Relaxed surfaces of Ca3Zr2O7 (Cmcm)

Miller indices refer to the conventional cell with roughly a = 20.1 Å, b = 5.8 Å, c = 5.8 Å. A slab's termination, or an adsorbate's site, needn't be the most stable one. Unless it was free, the lattice is the bulk crystal's, which may come from another functional.

A (311) slab (18 Ca, 42 O and 12 Zr atoms), relaxed in r2SCAN+rVV10 with the first 28 atoms held:
72
Lattice="8.1054 0 0 -1.9958 11.6124 0 0 0 26.1909" pbc="T T F"
Ca 6.011 0.933 11.128
Ca 2.013 0.962 11.082
Ca 6.086 9.563 11.609
Ca 1.978 9.534 11.656
O -0.041 2.038 11.775
O -0.523 4.991 11.787
O 1.996 6.533 12.158
O 4.012 2.902 12.306
Zr -0.051 6.948 12.437
Zr 4.042 6.969 12.403
O 2.426 11.568 12.384
O 6.049 7.397 12.689
Ca 2.099 4.246 13
O 0.389 8.856 13.096
O 5.639 11.131 13.095
Ca 5.925 4.128 13.191
O 1.975 0.977 13.501
Zr -0.031 1.426 13.754
Zr 3.982 1.405 13.788
O 3.603 8.419 13.807
O 4.012 5.472 13.885
O 6.028 1.842 14.033
O 0.442 3.383 14.404
O -0.041 6.336 14.416
Ca 4.05 10.453 14.535
Ca -0.058 10.424 14.581
Ca 2.013 7.441 15.062
Ca 6.011 7.412 15.109
O 0.003 10.601 7.613
Ca 0.083 0.09 7.947
Ca 2.03 11.509 8.251
O 3.396 7.114 8.408
O 4.186 10.852 8.394
O -0.019 5.031 8.936
O 6.067 8.576 9.027
Zr 3.986 8.819 9
Zr -0.068 9.236 9.064
O 0.517 1.741 9.187
O 1.982 9.5 9.333
Ca 1.842 6.103 9.745
O 3.871 1.506 9.784
Ca 6.39 6.186 9.764
Zr -0.006 3.438 10.127
O 6.032 3.17 10.182
Zr 4.056 3.44 10.4
O 0.092 7.581 10.407
O -0.393 10.515 10.49
O 2.053 3.872 10.599
O 4.444 5.495 10.918
O 4.033 8.629 11.033
O 1.995 11.358 15.158
O 3.58 2.88 15.273
O 5.971 4.503 15.592
O 6.421 9.471 15.7
O 7.932 0.793 15.784
Zr 3.968 4.934 15.791
O 1.992 5.205 16.009
Zr -0.075 4.936 16.064
Ca 1.634 2.189 16.427
Ca 6.182 2.271 16.446
O 4.153 6.869 16.406
O 4.046 10.487 16.858
O -0.599 6.633 17.004
Zr 6.096 10.751 17.126
Zr 2.043 11.168 17.191
O -0.038 11.411 17.164
O -0.062 3.344 17.255
O 4.628 1.261 17.783
O 1.842 9.134 17.797
Ca 3.998 8.478 17.94
Ca -0.165 8.284 18.243
O 6.025 9.385 18.578
